Relaxed structures from a DFT study of N(CH3)2 adsorbed on Si-terminated IrSi(011) (axes b < a < c)

They can include metastable forms and reference structures, such as a clean host or a free molecule. Learned potentials proposed many of the starting structures, and made any amorphous part.

A slab (C2H6Ir48NSi48), relaxed in rev-vdW-DF2 with the first 48 atoms held:
105
Lattice="13.176 0 0 -5.5698 11.9409 0 0 0 25" pbc="T T F"
Si 6.923 2.416 6
Si -0.296 2.818 6
Si 2.237 5.401 6
Si 8.194 5.803 6
Si -2.449 8.386 6
Si 3.507 8.788 6
Si 6.04 11.371 6
Si -1.179 11.774 6
Ir 0.398 0.6 6.788
Ir 4.62 2.107 6.788
Ir 8.888 3.585 6.788
Ir -0.066 5.092 6.788
Ir 4.201 6.571 6.788
Ir 8.423 8.078 6.788
Ir -0.485 9.556 6.788
Ir 3.737 11.063 6.788
Ir 6.696 0.194 7.05
Ir 10.963 1.672 7.05
Ir 2.009 3.179 7.05
Ir 6.277 4.657 7.05
Ir -2.677 6.164 7.05
Ir 1.59 7.643 7.05
Ir 5.812 9.15 7.05
Ir -3.096 10.628 7.05
Si 2.703 0.961 7.837
Si 8.66 1.364 7.837
Si 11.193 3.947 7.837
Si 3.973 4.349 7.837
Si 6.506 6.932 7.837
Si -0.713 7.334 7.837
Si 1.82 9.917 7.837
Si 7.777 10.319 7.837
Si 12.434 0.724 8.916
Si 5.215 1.126 8.916
Si 7.747 3.709 8.916
Si 0.528 4.111 8.916
Si 3.061 6.694 8.916
Si 9.018 7.096 8.916
Si -1.625 9.68 8.916
Si 4.331 10.082 8.916
Ir 10.131 0.415 9.704
Ir 1.222 1.894 9.704
Ir 5.444 3.401 9.704
Ir 9.712 4.879 9.704
Ir 0.758 6.386 9.704
Ir 5.025 7.864 9.704
Ir -3.929 9.371 9.704
Ir 0.339 10.849 9.704
Ir 7.525 1.503 9.911
Ir -1.379 2.971 9.906
Ir 2.836 4.493 9.909
Ir 7.114 5.963 9.912
Ir -1.856 7.471 9.904
Ir 2.429 8.947 9.895
Ir 6.64 10.46 9.913
Ir -2.259 11.931 9.911
Si 3.515 2.275 10.739
Si 9.502 2.653 10.747
Si -1.169 5.261 10.739
Si 4.818 5.638 10.738
Si 7.314 8.245 10.745
Si 0.132 8.617 10.725
Si 2.629 11.225 10.742
Si -4.554 11.607 10.746
Si 0.109 2.147 11.88
Si 6.15 2.505 11.883
Si 8.61 5.144 11.886
Si 1.416 5.507 11.922
Si 3.919 8.123 11.876
Si -3.231 8.471 11.878
Si -0.773 11.098 11.885
Si 5.261 11.461 11.885
Ir 1.609 7.833 12.533
Ir 6.849 0.287 12.588
Ir 10.978 1.856 12.593
Ir 2.168 3.28 12.576
Ir 6.298 4.847 12.585
Ir -2.494 6.262 12.567
Ir 5.968 9.249 12.601
Ir -3.075 10.813 12.589
Ir 4.206 1.355 12.801
Ir 8.381 2.902 12.813
Ir -0.483 4.33 12.768
Ir 3.683 5.875 12.794
Ir 8.009 7.327 12.807
Ir -0.996 8.833 12.771
Ir 3.32 10.31 12.808
Ir 7.497 11.849 12.81
Si 9.098 0.652 13.407
Si 1.872 1.07 13.411
Si 4.417 3.641 13.404
Si 10.372 4.061 13.409
Si 5.663 7.032 13.414
Si 8.224 9.61 13.414
Si 0.976 9.995 13.4
Si -0.267 6.63 13.658
N -0.106 6.61 15.385
H 1.693 7.707 15.379
H -1.906 5.569 15.731
C 1.057 7.141 16.076
C -1.006 5.89 16.271
H 1.67 6.324 16.501
H -0.517 4.999 16.708
H 0.748 7.804 16.904
H -1.323 6.547 17.101

A slab (C2H6Ir48NSi48), relaxed in rev-vdW-DF2 with the first 48 atoms held:
105
Lattice="13.176 0 0 -5.5698 11.9409 0 0 0 25" pbc="T T F"
Si 6.923 2.416 6
Si -0.296 2.818 6
Si 2.237 5.401 6
Si 8.194 5.803 6
Si -2.449 8.386 6
Si 3.507 8.788 6
Si 6.04 11.371 6
Si -1.179 11.774 6
Ir 0.398 0.6 6.788
Ir 4.62 2.107 6.788
Ir 8.888 3.585 6.788
Ir -0.066 5.092 6.788
Ir 4.201 6.571 6.788
Ir 8.423 8.078 6.788
Ir -0.485 9.556 6.788
Ir 3.737 11.063 6.788
Ir 6.696 0.194 7.05
Ir 10.963 1.672 7.05
Ir 2.009 3.179 7.05
Ir 6.277 4.657 7.05
Ir -2.677 6.164 7.05
Ir 1.59 7.643 7.05
Ir 5.812 9.15 7.05
Ir -3.096 10.628 7.05
Si 2.703 0.961 7.837
Si 8.66 1.364 7.837
Si 11.193 3.947 7.837
Si 3.973 4.349 7.837
Si 6.506 6.932 7.837
Si -0.713 7.334 7.837
Si 1.82 9.917 7.837
Si 7.777 10.319 7.837
Si 12.434 0.724 8.916
Si 5.215 1.126 8.916
Si 7.747 3.709 8.916
Si 0.528 4.111 8.916
Si 3.061 6.694 8.916
Si 9.018 7.096 8.916
Si -1.625 9.68 8.916
Si 4.331 10.082 8.916
Ir 10.131 0.415 9.704
Ir 1.222 1.894 9.704
Ir 5.444 3.401 9.704
Ir 9.712 4.879 9.704
Ir 0.758 6.386 9.704
Ir 5.025 7.864 9.704
Ir -3.929 9.371 9.704
Ir 0.339 10.849 9.704
Ir 7.522 1.508 9.909
Ir -1.374 2.979 9.912
Ir 2.83 4.487 9.904
Ir 7.117 5.965 9.895
Ir -1.849 7.475 9.913
Ir 2.429 8.948 9.91
Ir 6.643 10.459 9.914
Ir -2.261 11.928 9.907
Si 3.513 2.278 10.736
Si 9.505 2.654 10.736
Si -1.178 5.261 10.748
Si 4.819 5.633 10.72
Si 0.133 8.623 10.744
Si 2.631 11.231 10.741
Si 7.316 8.241 10.752
Si -4.554 11.609 10.751
Si 0.12 2.16 11.887
Si 6.106 2.525 11.921
Si 8.613 5.148 11.876
Si 1.454 5.486 11.879
Si 3.923 8.119 11.888
Si -3.225 8.485 11.887
Si -0.771 11.106 11.88
Si 5.269 11.462 11.884
Ir 6.308 4.856 12.516
Ir 6.854 0.298 12.577
Ir 10.984 1.864 12.583
Ir 2.179 3.276 12.567
Ir -2.518 6.272 12.608
Ir 1.619 7.825 12.582
Ir 5.969 9.247 12.604
Ir -3.074 10.823 12.599
Ir 4.202 1.36 12.769
Ir 8.371 2.895 12.79
Ir -0.483 4.346 12.811
Ir 3.692 5.837 12.77
Ir 8.015 7.334 12.82
Ir -0.986 8.866 12.81
Ir 3.324 10.313 12.805
Ir 7.498 11.86 12.814
Si 9.103 0.661 13.403
Si 1.876 1.083 13.422
Si 10.35 4.051 13.414
Si -0.261 6.627 13.417
Si 5.67 7.008 13.395
Si 8.222 9.617 13.413
Si 0.993 10.026 13.408
Si 4.405 3.638 13.657
H 4.607 1.437 15.369
N 4.648 3.545 15.368
H 4.691 5.627 15.687
C 4.769 2.276 16.065
C 4.799 4.69 16.249
H 5.78 2.159 16.501
H 5.788 4.684 16.744
H 4.029 2.204 16.884
H 4.021 4.677 17.035

A slab (C2H6Ir48NSi48), relaxed in rev-vdW-DF2 with the first 48 atoms held:
105
Lattice="13.176 0 0 -5.5698 11.9409 0 0 0 25" pbc="T T F"
Si 6.923 2.416 6
Si -0.296 2.818 6
Si 2.237 5.401 6
Si 8.194 5.803 6
Si -2.449 8.386 6
Si 3.507 8.788 6
Si 6.04 11.371 6
Si -1.179 11.774 6
Ir 0.398 0.6 6.788
Ir 4.62 2.107 6.788
Ir 8.888 3.585 6.788
Ir -0.066 5.092 6.788
Ir 4.201 6.571 6.788
Ir 8.423 8.078 6.788
Ir -0.485 9.556 6.788
Ir 3.737 11.063 6.788
Ir 6.696 0.194 7.05
Ir 10.963 1.672 7.05
Ir 2.009 3.179 7.05
Ir 6.277 4.657 7.05
Ir -2.677 6.164 7.05
Ir 1.59 7.643 7.05
Ir 5.812 9.15 7.05
Ir -3.096 10.628 7.05
Si 2.703 0.961 7.837
Si 8.66 1.364 7.837
Si 11.193 3.947 7.837
Si 3.973 4.349 7.837
Si 6.506 6.932 7.837
Si -0.713 7.334 7.837
Si 1.82 9.917 7.837
Si 7.777 10.319 7.837
Si 12.434 0.724 8.916
Si 5.215 1.126 8.916
Si 7.747 3.709 8.916
Si 0.528 4.111 8.916
Si 3.061 6.694 8.916
Si 9.018 7.096 8.916
Si -1.625 9.68 8.916
Si 4.331 10.082 8.916
Ir 10.131 0.415 9.704
Ir 1.222 1.894 9.704
Ir 5.444 3.401 9.704
Ir 9.712 4.879 9.704
Ir 0.758 6.386 9.704
Ir 5.025 7.864 9.704
Ir -3.929 9.371 9.704
Ir 0.339 10.849 9.704
Ir 7.517 1.501 9.904
Ir -1.374 2.976 9.895
Ir 2.837 4.489 9.912
Ir 7.114 5.961 9.911
Ir -1.848 7.473 9.911
Ir 2.424 8.941 9.906
Ir 6.639 10.463 9.909
Ir -2.259 11.933 9.912
Si 3.511 2.274 10.745
Si 9.505 2.646 10.725
Si -1.174 5.254 10.742
Si 4.819 5.636 10.746
Si 7.318 8.245 10.739
Si 0.129 8.623 10.747
Si 2.634 11.232 10.738
Si -4.555 11.609 10.738
Si 0.116 2.152 11.875
Si 6.142 2.5 11.878
Si 8.6 5.127 11.885
Si 1.457 5.49 11.885
Si 3.912 8.117 11.88
Si -3.223 8.474 11.883
Si -0.763 11.114 11.886
Si 5.218 11.476 11.922
Ir 10.982 1.862 12.533
Ir 6.878 0.291 12.567
Ir 2.165 3.278 12.601
Ir 6.297 4.842 12.589
Ir -2.524 6.257 12.588
Ir 1.605 7.826 12.592
Ir 5.971 9.25 12.575
Ir -3.075 10.817 12.584
Ir 4.205 1.356 12.807
Ir 8.377 2.861 12.771
Ir -0.484 4.339 12.808
Ir 3.694 5.878 12.809
Ir 8.009 7.324 12.8
Ir -0.992 8.872 12.812
Ir 3.319 10.299 12.767
Ir 7.486 11.845 12.793
Si 1.86 1.061 13.413
Si 4.42 3.638 13.414
Si 10.348 4.024 13.4
Si -0.276 6.622 13.407
Si 5.674 7.04 13.411
Si 8.22 9.611 13.403
Si 0.999 10.031 13.408
Si 9.106 0.658 13.658
N 9.274 0.629 15.384
H 11.055 1.755 15.381
H 1.92 11.503 15.733
C 10.434 1.169 16.074
C 2.822 11.826 16.268
H 11.064 0.354 16.482
H 3.326 10.935 16.686
H 10.12 1.813 16.915
H 8.076 0.526 17.111

A slab (C2H6Ir48NSi48), relaxed in rev-vdW-DF2 with the first 48 atoms held:
105
Lattice="13.176 0 0 -5.5698 11.9409 0 0 0 25" pbc="T T F"
Si 6.923 2.416 6
Si -0.296 2.818 6
Si 2.237 5.401 6
Si 8.194 5.803 6
Si -2.449 8.386 6
Si 3.507 8.788 6
Si 6.04 11.371 6
Si -1.179 11.774 6
Ir 0.398 0.6 6.788
Ir 4.62 2.107 6.788
Ir 8.888 3.585 6.788
Ir -0.066 5.092 6.788
Ir 4.201 6.571 6.788
Ir 8.423 8.078 6.788
Ir -0.485 9.556 6.788
Ir 3.737 11.063 6.788
Ir 6.696 0.194 7.05
Ir 10.963 1.672 7.05
Ir 2.009 3.179 7.05
Ir 6.277 4.657 7.05
Ir -2.677 6.164 7.05
Ir 1.59 7.643 7.05
Ir 5.812 9.15 7.05
Ir -3.096 10.628 7.05
Si 2.703 0.961 7.837
Si 8.66 1.364 7.837
Si 11.193 3.947 7.837
Si 3.973 4.349 7.837
Si 6.506 6.932 7.837
Si -0.713 7.334 7.837
Si 1.82 9.917 7.837
Si 7.777 10.319 7.837
Si 12.434 0.724 8.916
Si 5.215 1.126 8.916
Si 7.747 3.709 8.916
Si 0.528 4.111 8.916
Si 3.061 6.694 8.916
Si 9.018 7.096 8.916
Si -1.625 9.68 8.916
Si 4.331 10.082 8.916
Ir 10.131 0.415 9.704
Ir 1.222 1.894 9.704
Ir 5.444 3.401 9.704
Ir 9.712 4.879 9.704
Ir 0.758 6.386 9.704
Ir 5.025 7.864 9.704
Ir -3.929 9.371 9.704
Ir 0.339 10.849 9.704
Ir 7.521 1.501 9.907
Ir -1.375 2.969 9.904
Ir 2.838 4.491 9.91
Ir 7.118 5.962 9.909
Ir -1.848 7.479 9.894
Ir 2.425 8.949 9.914
Ir 6.642 10.462 9.912
Ir -2.259 11.932 9.913
Si 3.514 2.272 10.744
Si 9.511 2.653 10.736
Si -1.177 5.255 10.72
Si 4.821 5.64 10.741
Si 7.318 8.244 10.736
Si -4.549 11.605 10.749
Si 0.131 8.621 10.752
Si 2.632 11.228 10.751
Si 0.112 2.144 11.879
Si 6.146 2.504 11.88
Si 8.638 5.108 11.921
Si 1.455 5.495 11.888
Si 3.915 8.128 11.884
Si -3.22 8.49 11.876
Si -0.762 11.113 11.887
Si 5.269 11.471 11.887
Ir -2.511 6.277 12.515
Ir 6.863 0.296 12.599
Ir 10.979 1.867 12.568
Ir 2.163 3.283 12.582
Ir 6.304 4.845 12.578
Ir 1.612 7.826 12.604
Ir 5.977 9.25 12.583
Ir -3.066 10.818 12.609
Ir 4.207 1.362 12.81
Ir 8.387 2.891 12.769
Ir -0.516 4.321 12.77
Ir 3.697 5.88 12.805
Ir 8.016 7.318 12.789
Ir -0.986 8.871 12.82
Ir 3.334 10.316 12.814
Ir 7.504 11.848 12.811
Si 9.12 0.666 13.423
Si 1.872 1.073 13.417
Si 4.422 3.646 13.408
Si -0.291 6.609 13.395
Si 5.682 7.037 13.403
Si 8.228 9.6 13.414
Si 0.995 10.024 13.413
Si 10.365 4.039 13.657
H 8.279 3.303 15.369
N 10.175 4.226 15.368
H -1.127 5.135 15.689
C 8.969 3.811 16.063
C -2.029 4.851 16.248
H 8.436 4.684 16.485
H -2.449 5.755 16.727
H 9.21 3.12 16.892
H -1.723 4.149 17.045

A slab (C2H6Ir48NSi48), relaxed in rev-vdW-DF2 with the first 48 atoms held:
105
Lattice="13.176 0 0 -5.5698 11.9409 0 0 0 25" pbc="T T F"
Si 6.923 2.416 6
Si -0.296 2.818 6
Si 2.237 5.401 6
Si 8.194 5.803 6
Si -2.449 8.386 6
Si 3.507 8.788 6
Si 6.04 11.371 6
Si -1.179 11.774 6
Ir 0.398 0.6 6.788
Ir 4.62 2.107 6.788
Ir 8.888 3.585 6.788
Ir -0.066 5.092 6.788
Ir 4.201 6.571 6.788
Ir 8.423 8.078 6.788
Ir -0.485 9.556 6.788
Ir 3.737 11.063 6.788
Ir 6.696 0.194 7.05
Ir 10.963 1.672 7.05
Ir 2.009 3.179 7.05
Ir 6.277 4.657 7.05
Ir -2.677 6.164 7.05
Ir 1.59 7.643 7.05
Ir 5.812 9.15 7.05
Ir -3.096 10.628 7.05
Si 2.703 0.961 7.837
Si 8.66 1.364 7.837
Si 11.193 3.947 7.837
Si 3.973 4.349 7.837
Si 6.506 6.932 7.837
Si -0.713 7.334 7.837
Si 1.82 9.917 7.837
Si 7.777 10.319 7.837
Si 12.434 0.724 8.916
Si 5.215 1.126 8.916
Si 7.747 3.709 8.916
Si 0.528 4.111 8.916
Si 3.061 6.694 8.916
Si 9.018 7.096 8.916
Si -1.625 9.68 8.916
Si 4.331 10.082 8.916
Ir 10.131 0.415 9.704
Ir 1.222 1.894 9.704
Ir 5.444 3.401 9.704
Ir 9.712 4.879 9.704
Ir 0.758 6.386 9.704
Ir 5.025 7.864 9.704
Ir -3.929 9.371 9.704
Ir 0.339 10.849 9.704
Ir 7.524 1.504 9.913
Ir -1.375 2.975 9.911
Ir 2.838 4.488 9.911
Ir 7.111 5.956 9.906
Ir -1.851 7.478 9.909
Ir 2.428 8.948 9.912
Ir 6.634 10.457 9.904
Ir -2.257 11.932 9.895
Si 3.513 2.269 10.742
Si 9.505 2.651 10.746
Si -1.172 5.26 10.739
Si 4.815 5.638 10.747
Si 7.321 8.246 10.738
Si 0.131 8.624 10.738
Si 2.627 11.23 10.745
Si -4.554 11.602 10.725
Si 0.111 2.142 11.885
Si 6.144 2.505 11.885
Si 8.598 5.132 11.88
Si 1.463 5.49 11.883
Si 3.924 8.129 11.886
Si -3.271 8.492 11.922
Si -0.767 11.109 11.876
Si 5.258 11.456 11.878
Ir -3.077 10.819 12.533
Ir 6.851 0.294 12.601
Ir 10.984 1.857 12.588
Ir 2.162 3.272 12.588
Ir 6.292 4.842 12.593
Ir -2.519 6.265 12.576
Ir 1.612 7.832 12.584
Ir 5.995 9.247 12.567
Ir 4.203 1.355 12.808
Ir 8.38 2.893 12.81
Ir -0.48 4.34 12.801
Ir 3.695 5.887 12.813
Ir 8.007 7.315 12.768
Ir -1.003 8.86 12.794
Ir 3.322 10.312 12.807
Ir 7.494 11.818 12.771
Si 9.107 0.654 13.414
Si 1.859 1.04 13.4
Si 4.411 3.637 13.407
Si 10.361 4.055 13.411
Si -0.27 6.626 13.404
Si 5.685 7.046 13.408
Si 0.977 10.018 13.414
Si 8.223 9.615 13.658
N 8.388 9.591 15.385
H -3.007 10.716 15.383
H 6.604 8.522 15.732
C -3.63 10.134 16.076
C 7.504 8.85 16.27
H -3.002 9.322 16.49
H 8.008 7.961 16.692
H -3.947 10.783 16.912
H 7.184 9.493 17.108
